Relaxed point defects in VLi3Se4 (I-42m)

Each is one defect in a periodic cell, named by the atoms that it adds and removes. Nearby atoms may have rearranged, and its site needn't be the most stable one. Unless it was free, the lattice is the bulk crystal's, which may come from another functional.

One interstitial Ag atom (AgLi24Se32V8, net moment 1 μB), relaxed in r2SCAN+rVV10 with the lattice free:
65
Lattice="-11.6595 -0.0057 -0.0055 -0.0058 -11.6792 0.0009 17.4859 -17.511 11.141" pbc="T T T"
Li -2.881 -8.721 0.001
Se -1.262 -13.098 1.211
Se -7.168 -12.978 1.246
Se -4.58 -10.264 1.242
Se 1.33 -10.384 1.25
Se -7.169 -7.135 1.252
Se -1.306 -7.134 1.324
Se -4.505 -4.508 1.288
Se 1.353 -4.51 1.262
Ag -2.878 -11.64 2.631
Li -5.885 -14.593 2.695
Li 2.914 -11.674 2.748
Li 0.041 -8.777 2.726
Li 0.026 -14.631 2.775
Li -5.868 -8.699 2.781
Li -2.94 -5.841 2.786
Li 2.918 -5.825 2.779
Se 4.252 -15.91 4.25
Se -4.27 -13.31 4.235
Se 1.61 -13.281 4.223
Se -1.495 -10.055 4.241
Se 4.217 -10.071 4.219
Se -4.283 -7.41 4.195
Se 1.597 -7.432 4.244
Se -1.589 -15.931 4.253
V -2.911 -20.339 5.548
Li 5.849 -17.531 5.524
V -2.916 -14.634 5.548
V 2.919 -14.596 5.542
Li -2.9 -11.642 5.494
Li 0.121 -11.642 5.532
V 2.925 -8.744 5.543
Li -0.011 -17.547 5.57
Li 5.73 -11.619 5.596
Se 4.252 -19.111 6.836
Se 1.587 -15.914 6.829
Se 7.408 -21.79 6.865
Se 1.623 -21.735 6.879
Se 10.129 -19.089 6.906
Se 7.416 -15.919 6.854
Se 4.225 -13.283 6.865
Se 10.055 -13.251 6.864
Li 2.92 -23.352 8.345
Li 5.832 -20.48 8.308
Li 11.69 -20.389 8.35
Li 2.927 -17.508 8.299
Li 8.777 -17.516 8.3
Li 5.812 -14.61 8.346
Li 11.695 -14.567 8.342
Li 8.694 -23.315 8.464
Se 7.143 -18.821 9.741
Se 7.127 -24.72 9.842
Se 12.991 -24.661 9.827
Se 4.515 -22.046 9.823
Se 10.369 -21.997 9.812
Se 13.014 -18.795 9.825
Se 4.482 -16.193 9.818
Se 10.344 -16.171 9.773
Li 8.755 -26.294 11.117
V 5.835 -23.358 11.13
V 11.664 -23.334 11.118
Li 14.547 -20.453 11.09
Li 8.731 -20.397 11.069
V 5.835 -17.526 11.076
V 11.653 -17.487 11.092
